Relaxed structures: Bi3Au on amorphous HfO2

The learned potential PET-MAD made the oxide and the electrode by melting and quenching. DFT then relaxed the atoms toward forces of 0.1 eV/Å.

A periodic stack of oxide and electrode (Au10Bi29Hf42O84), relaxed in r2SCAN:
165
Lattice="10.5 0 0 0 10.5 0 0 0 27.3577" pbc="T T T"
O 7.306 1.086 0.008
O 6.607 5.044 0.028
O 10.042 0.274 0.114
O 4.232 3.785 0.126
Hf 3.237 1.981 0.258
O 1.968 5.958 0.353
O 8.776 3.58 0.609
Hf 5.806 10.417 0.64
Hf 6.814 2.986 0.661
Hf 6.172 7.082 0.792
O 4.61 8.736 0.835
O 1.791 8.542 0.926
O 7.33 8.966 1.035
O 4.323 6.307 1.097
O 10.155 5.584 1.216
O 9.892 8.333 1.413
O 5.118 1.777 1.451
O 2.517 0.581 1.575
Hf 0.302 3.702 1.621
Hf 0.512 10.102 1.728
O 2.389 3.156 1.891
O 7.789 6.312 1.86
Hf 3.941 4.602 2.114
Hf 0.865 6.973 2.06
O 5.932 4.17 2.247
O 0.213 1.743 2.351
O 7.531 2.295 2.614
O 5.838 10.31 2.715
Hf 8.26 8.287 2.819
O 5.965 7.708 2.95
O 9.156 10.214 2.861
O 1.276 5.102 3.117
Hf 4.375 8.878 3.059
O 2.672 7.561 3.182
Hf 2.358 1.578 3.411
Hf 7.55 4.651 3.435
Hf 5.797 1.739 3.559
O 9.435 3.752 3.625
O 9.91 7.31 3.709
O 1.311 10.205 3.749
Hf 9.131 1.499 3.757
O 4.01 2.887 3.761
O 4.153 5.449 3.883
O 3.965 0.354 4.194
O 6.364 3.67 4.743
O 7.582 6.186 4.667
O 7.29 1.019 4.841
O 1.19 2.433 4.763
O 7.815 8.7 4.785
Hf 0.72 4.333 4.906
Hf 3.031 6.77 5.054
O 4.318 8.375 5.08
O 9.739 0.649 5.501
Hf 4.507 4.048 5.483
O 1.328 7.701 5.639
O 2.489 4.835 5.738
Hf 9.305 7.08 5.732
Hf 6.236 7.454 5.721
Hf 0.866 9.687 5.658
O 10.032 5.306 6.116
Hf 4.303 0.157 6.185
O 4.878 6.002 6.212
Hf 8.029 10.156 6.215
O 4.56 2.105 6.254
O 6.009 9.581 6.511
O 9.712 8.915 6.594
O 2.433 10.294 6.656
O 7.666 7.276 7.012
Bi 9.096 3.071 8.729
Au 7.626 0.511 8.812
Au 6.355 2.824 9.626
Bi 3.843 1.65 9.712
Bi 8.447 8.499 9.788
Bi 0.964 9.276 10.019
Bi 7.421 5.436 10.222
Bi 4.189 4.932 10.335
Bi 4.738 8.918 10.305
Bi 0.466 5.222 10.662
Bi 0.58 1.946 10.917
Bi 7.567 1.446 11.918
Bi 2.503 7.5 11.869
Au 6.827 9.15 12.129
Au 9.7 9.835 12.124
Bi 3.797 1.397 12.686
Bi 8.671 4.315 12.753
Bi 3.755 4.423 13.317
Bi 8.783 7.328 13.495
Au 6.07 2.709 13.999
Bi 0.407 0.898 14.172
Bi 5.694 8.078 14.543
Au 8.216 9.83 14.671
Au 5.95 5.307 15.078
Au 8.456 2.01 15.312
Bi 2.241 7.886 15.449
Bi 0.387 4.11 15.46
Bi 4.503 0.777 15.944
Au 10.057 7.22 16.013
Au 1.829 0.156 16.587
Bi 6.32 3.129 16.988
Bi 7.658 6.354 17.134
Bi 9.622 10.117 17.153
Bi 3.886 6.014 17.252
Bi 2.391 2.919 17.448
Bi 6.499 9.404 17.391
Bi 9.397 2.96 17.866
Bi 0.883 6.129 18.178
Bi 3.271 9.001 18.294
O 2.999 1.128 20.493
O 7.402 4.876 20.524
O 10.496 6.32 20.483
O 7.775 8.151 20.883
Hf 8.524 6.399 21.126
Hf 1.622 2.347 21.182
O 5.765 10.303 21.217
O 2.057 4.272 21.349
O 10.276 1.984 21.599
Hf 4.377 0.956 21.908
O 4.866 3.078 21.881
Hf 1.192 6.066 22.122
Hf 6.553 4.236 22.184
Hf 7.144 9.362 22.314
O 9.225 10.012 22.4
O 3.257 6.182 22.6
O 7.254 6.058 22.781
O 9.752 6.19 22.839
O 8.135 3.334 22.939
O 3.318 9.845 22.909
O 2.561 2.14 22.955
Hf 9.167 1.42 23.15
Hf 3.385 4.111 23.111
O 1.357 7.927 23.063
O 7.198 0.808 23.251
O 5.546 8.18 23.397
Hf 3.466 7.93 23.686
O 1.199 4.804 23.783
O 5.263 4.777 23.801
Hf 10.275 8.962 23.836
O 4.806 1.179 24.009
O 8.187 8.399 23.986
Hf 9.332 4.666 24.093
O 0.65 0.296 24.249
O 9.995 2.799 24.572
Hf 6.847 7.095 24.614
Hf 3.102 0.385 24.688
O 8.747 0.583 25.232
Hf 6.507 1.003 25.195
O 3.28 3.899 25.16
O 7.738 5.237 25.161
O 2.675 6.643 25.32
O 3.258 9.038 25.449
O 10.136 8.6 25.738
Hf 5.211 4.599 25.832
O 10.16 5.389 25.832
Hf 0.085 1.473 25.943
O 6.359 2.93 25.901
Hf 1.643 4.992 25.877
O 5.268 6.751 26.013
O 6.563 9.63 25.97
O 2.05 1.192 26.187
O 4.543 0.804 26.502
O 7.81 7.35 26.595
Hf 8.576 9.398 26.667
O 0.946 3.237 27.064
Hf 3.149 7.593 27.114
Hf 8.644 5.555 27.208

A periodic stack of oxide and electrode (Au10Bi29Hf42O84), relaxed in r2SCAN:
165
Lattice="10.5 0 0 0 10.5 0 0 0 27.3228" pbc="T T T"
O 5.316 3.85 0.026
Hf 1.074 0.744 0.312
O 0.538 9.313 0.315
Hf 4.672 5.852 0.533
O 9.28 0.785 0.609
O 2.92 7.678 0.584
O 6.867 5.709 0.697
O 9.181 7.577 0.711
O 7.272 9.392 0.676
Hf 7.82 3.974 0.779
Hf 3.776 2.951 1.131
O 5.416 1.395 1.22
Hf 0.886 7.537 1.221
O 1.845 3.641 1.64
Hf 7.318 7.545 1.625
O 5.271 7.479 1.656
O 2.508 10.36 1.689
O 9.695 3.66 1.766
Hf 4.102 9.169 1.897
O 4.203 4.791 2.149
O 0.688 1.249 2.287
O 7.437 2.858 2.447
Hf 9.212 1.589 2.55
O 0.419 6.094 2.549
O 0.215 8.626 2.965
O 4.059 2.436 3.079
O 7.719 0.457 3.232
Hf 5.943 1.573 3.213
Hf 0.674 4.168 3.34
O 7.563 5.849 3.304
O 2.853 8.442 3.417
O 7.256 8.377 3.366
O 4.908 10.194 3.44
Hf 1.354 10.216 3.478
Hf 3.9 4.258 4.132
O 9.618 2.799 4.214
O 2.267 5.421 4.186
Hf 10.157 7.125 4.336
O 10.05 0.31 4.419
O 1.947 3.019 4.513
O 6.007 3.373 4.48
Hf 8.039 4.262 4.546
O 9.901 5.165 4.728
O 4.743 6.161 4.694
Hf 6.639 6.957 4.848
Hf 7.856 9.769 4.943
O 2.58 0.32 5.01
Hf 2.924 7.223 4.965
O 6.224 0.888 5.241
O 8.66 7.921 5.333
O 1.062 7.56 5.547
Hf 4.538 10.036 5.539
O 6.202 8.807 5.699
O 7.295 5.465 5.919
Hf 9.612 1.64 6
Hf 2.53 2.03 6.116
O 4.03 3.494 6.062
O 7.934 2.858 6.231
Hf 5.844 2.55 6.348
O 3.674 8.452 6.291
O 8.555 0.143 6.595
O 4.325 1.106 6.855
O 0.791 1.882 6.997
Bi 1.169 5.042 8.219
Bi 5.411 4.489 8.815
Bi 8.62 4.532 8.783
Bi 1.227 7.969 9.017
Bi 8.615 7.687 9.499
Bi 5.085 7.491 9.59
Au 3.041 3.907 9.904
Bi 8.688 1.355 10.103
Au 0.381 3.789 10.674
Au 2.736 7.031 11.054
Au 7.235 9.476 11.14
Bi 4.633 0.373 11.155
Bi 6.458 3.098 11.318
Au 8.632 5.46 11.449
Bi 2.49 2.718 12.44
Bi 6.326 6.966 12.428
Bi 0.358 6.86 12.581
Bi 9.847 2.248 12.871
Bi 2.693 9.58 13.268
Bi 3.397 5.683 13.464
Bi 9.632 9.573 13.632
Bi 6.267 10.351 13.813
Bi 8.507 4.843 14.216
Bi 5.77 3.341 14.64
Au 4.578 8.123 14.79
Au 7.576 7.78 14.97
Au 1.096 5.739 15.197
Bi 2.37 1.281 15.545
Bi 8.445 1.541 16.351
Au 3.665 5.975 16.471
Bi 0.159 9.89 16.512
Au 4.512 10.231 16.602
Bi 9.399 6.377 16.901
Bi 5.964 7.651 17.304
Bi 1.627 4.272 17.636
Bi 5.796 4.273 17.601
Bi 6.691 0.18 18.413
Bi 4.019 1.896 18.368
Bi 8.972 3.695 18.397
O 1.471 0.16 20.497
O 3.714 5.177 20.457
O 1.236 7.127 20.494
O 4.169 1.845 20.816
Hf 1.855 5.257 20.778
O 9.189 8.617 21.002
O 1.411 3.209 21.317
Hf 0.802 8.921 21.268
O 4.855 7.749 21.46
O 7.854 1.379 21.583
Hf 5.187 5.774 21.632
Hf 2.396 1.44 21.668
O 6.238 3.852 21.702
Hf 5.916 1.772 22.006
O 9.615 4.851 22.071
O 6.115 10.194 22.123
Hf 8.272 9.996 22.189
O 7.117 6.11 22.36
Hf 9.107 6.916 22.393
Hf 4.434 9.247 22.637
O 2.341 9.4 22.624
O 1.974 5.244 22.831
O 10.17 10.193 22.907
O 0.309 7.722 22.962
O 4.031 0.918 23.118
Hf 7.786 4.174 23.081
Hf 0.592 3.734 23.237
O 7.796 8.331 23.314
O 4.571 5.907 23.457
O 1.645 1.968 23.593
O 6.693 2.456 23.788
O 9.316 2.978 24.038
O 8.86 5.965 24.19
Hf 0.824 9.201 24.35
Hf 6.465 6.997 24.386
O 5.029 8.602 24.397
O 3.888 3.49 24.728
O 6.7 4.884 24.72
Hf 2.951 5.486 24.747
Hf 3.166 1.517 24.93
O 2.24 7.421 24.934
O 1.18 4.41 25.073
Hf 5.751 3.254 25.413
O 2.528 10.066 25.377
O 9.974 8.21 25.454
O 10.453 0.229 25.636
O 5.089 1.29 25.625
O 7.862 0.154 25.684
Hf 9.144 1.831 25.701
O 4.692 6.593 25.919
O 7.442 7.476 26.026
Hf 3.628 8.401 26.002
Hf 9.193 6.433 26.092
O 0.267 2.441 26.713
O 7.398 2.478 26.707
O 9.17 4.494 26.691
O 2.948 4.889 26.931
Hf 9.065 9.424 26.869
Hf 6.254 0.392 27.011
O 2.758 1.855 26.996
O 0.563 6.242 27.049
Hf 0.938 4.269 27.207
O 4.706 9.598 27.26

A periodic stack of oxide and electrode (Au10Bi29Hf42O84), relaxed in r2SCAN:
165
Lattice="10.5 0 0 0 10.5 0 0 0 27.1941" pbc="T T T"
Hf 3.534 9.485 0.011
Hf 5.955 2.043 0.111
Hf 8.655 4.975 0.067
Hf 8.721 9.622 0.327
Hf 5.884 6.986 0.472
O 2.173 0.524 0.605
O 10.184 8.214 0.602
O 4.747 0.536 0.817
O 1.75 5.462 0.99
O 2.251 8.212 1.212
O 7.146 8.728 1.154
O 7.378 1.025 1.277
O 5.311 3.44 1.373
O 7.335 5.853 1.494
O 4.691 8.559 1.547
O 4.263 5.983 1.569
O 9.838 5.121 1.655
O 0.239 2.426 1.758
O 2.881 3.295 1.778
O 9.78 10.304 1.987
Hf 3.021 1.235 2.427
Hf 6.01 10.109 2.39
Hf 1.028 4.229 2.466
Hf 0.487 8.687 2.623
Hf 8.888 1.635 2.655
O 8.02 3.419 2.937
Hf 4.474 4.29 2.996
Hf 3.768 7.498 3.059
Hf 8.463 5.423 3.231
O 2.019 10.127 3.167
O 4.679 0.824 3.303
O 9.52 7.334 3.292
O 1.754 7.162 3.474
O 7.558 0.257 3.654
O 5.142 6.018 3.843
O 2.57 4.718 3.877
O 5.322 8.849 3.905
O 2.233 2.062 4.124
O 10.198 4.41 4.117
O 9.746 1.489 4.543
O 0.037 9.336 4.575
O 4.877 3.304 4.695
Hf 1.322 0.366 5.028
O 7.79 6.31 4.95
O 3.549 7.604 5.168
Hf 9.265 7.781 5.298
Hf 1.954 6.248 5.361
Hf 7.974 0.509 5.561
Hf 4.703 9.444 5.722
Hf 10.069 3.23 5.823
Hf 2.83 3.29 5.81
Hf 5.379 6.227 5.879
O 6.004 0.586 5.985
O 2.878 10.19 5.974
O 0.334 7.042 6.15
O 8.059 2.478 6.212
O 1.205 4.448 6.214
O 3.596 5.281 6.246
O 8.415 9.278 6.283
O 1.038 1.961 6.357
Hf 5.895 2.818 6.386
O 6.229 4.704 6.805
O 5.54 8.001 6.782
O 4.094 2.57 7.119
Bi 9.117 5.172 8.29
Bi 7.159 1.065 9.189
Bi 1.532 9.737 9.522
Bi 2.671 6.918 9.587
Bi 5.882 7.614 9.81
Bi 6.676 4.227 9.864
Bi 9.224 7.999 9.872
Bi 4.741 0.08 10.622
Au 9.461 0.261 10.616
Au 0.208 5.643 10.551
Bi 0.162 2.901 11.209
Bi 3.718 3.446 11.485
Au 7.796 2.115 11.799
Au 8.407 4.843 12.172
Bi 2.265 6.324 12.544
Bi 1.181 9.606 12.579
Bi 6.689 7.213 12.751
Au 8.833 9.223 12.918
Bi 6.338 0.134 13.304
Bi 6.138 3.592 13.519
Au 4.037 8.267 13.524
Bi 2.085 2.039 13.643
Au 0.077 3.991 13.84
Bi 9.589 6.666 14.178
Au 5.555 6.702 15.288
Bi 9.068 1.107 15.356
Bi 3.534 10.077 15.651
Bi 3.614 4.784 16.106
Au 7.038 3.047 16.347
Au 6.218 0.315 16.549
Bi 0.444 4.435 16.669
Bi 7.934 5.652 16.715
Bi 0.924 8.59 16.703
Bi 8.317 8.93 17.18
Bi 0.965 1.374 17.408
Bi 4.38 2.225 17.536
Bi 5.017 8.241 17.491
Bi 2.205 6.415 18.297
Bi 8.37 1.471 18.363
O 2.119 0.99 20.005
O 0.514 8.189 20.356
O 3.443 9.061 20.794
O 3.845 3.81 20.869
Hf 1.57 9.761 20.912
O 5.062 0.816 21.008
O 7.16 8.829 21.149
O 7.844 1.183 21.217
Hf 3.411 1.902 21.173
O 9.026 6.033 21.252
O 5.347 6.921 21.428
O 7.143 3.787 21.549
O 10.313 3.052 21.559
O 10.365 0.179 21.667
Hf 5.144 9.303 21.651
Hf 3.942 5.494 21.867
O 2.108 6.078 21.953
Hf 7.296 7.002 21.967
Hf 0.366 7.056 21.961
Hf 6.376 2.062 22.239
Hf 8.914 4.273 22.246
Hf 8.49 10.138 22.186
O 2.28 0.743 22.629
O 1.371 8.652 22.846
Hf 0.323 1.756 22.939
O 9.124 8.08 22.888
O 6.548 0.041 23.116
O 4.408 2.225 23.074
O 4.331 9.127 23.484
O 4.725 5.039 23.606
O 7.656 5.546 23.603
O 10.318 5.785 23.624
O 1.781 3.255 23.692
O 9.131 0.788 23.802
O 6.75 7.873 23.777
O 9.635 3.256 23.995
O 6.946 2.887 24.068
Hf 2.469 9.666 24.142
Hf 3.251 2.132 24.692
Hf 8.623 7.11 24.679
Hf 0.702 4.485 24.927
Hf 6.114 4.663 24.904
Hf 6.116 9.519 24.853
O 1.383 0.927 25.01
Hf 8.455 2.054 25.253
O 3.898 0.24 25.398
O 8.173 8.837 25.669
O 6.827 0.764 25.827
O 2.178 5.672 25.755
O 2.156 8.572 25.832
O 4.675 3.083 25.887
O 9.973 6.145 26.117
O 7.349 6.165 26.097
O 2.122 3.127 26.29
O 5.141 8.447 26.293
O 10.009 3.462 26.4
O 4.979 5.591 26.408
O 9.515 0.837 26.602
O 7.39 3.46 26.565
Hf 0.779 1.715 26.991
Hf 1.232 7.089 27.009
Hf 3.399 4.57 27.176
